Relaxed structures from a DFT study of these cases:
- solid C2H8Br2Si2 (SMILES Br[SiH2]CC[SiH2]Br); molecular crystal, 4 formula units per primitive cell
- gaseous C2H8Br2Si2 (SMILES Br[SiH2]CC[SiH2]Br); 4 formula units per primitive cell

They can include metastable forms, forms that only their symmetry keeps from distorting, and reference structures, such as a clean host or a free molecule. Many lattices were held, and may come from another functional.

The crystal (C2H8Br2Si2), relaxed in rev-vdW-DF2 with the lattice free:
{"group": "Pbca", "cell": {"a": 7.957, "b": 9.875, "c": 9.96}, "sites": [["Br", "8c", 0.0242, 0.0906, 0.3327], ["C", "8c", 0.0736, 0.0506, 0.0027], ["H", "8c", 0.0944, 0.098, 0.9034], ["H", "8c", 0.1235, 0.7386, 0.8899], ["H", "8c", 0.1825, 0.2116, 0.6365], ["H", "8c", 0.1923, 0.5009, 0.5291], ["Si", "8c", 0.0403, 0.1905, 0.1272]]}

A free molecule (2 Br, 2 C, 8 H and 2 Si atoms), relaxed in rev-vdW-DF2:
14
pbc="F F F"
H -0.676 0.247 -1.376
H 1.035 0.529 -1.033
H 0.676 -0.247 1.376
H -1.035 -0.529 1.033
H 0.873 -2.004 -2.665
H -0.618 -2.756 -0.874
H -0.873 2.004 2.665
H 0.618 2.756 0.874
Br 2.298 -2.598 -0.043
Br -2.298 2.598 0.043
C 0.168 -0.092 -0.746
C -0.168 0.092 0.746
Si 0.53 -1.87 -1.221
Si -0.53 1.87 1.221
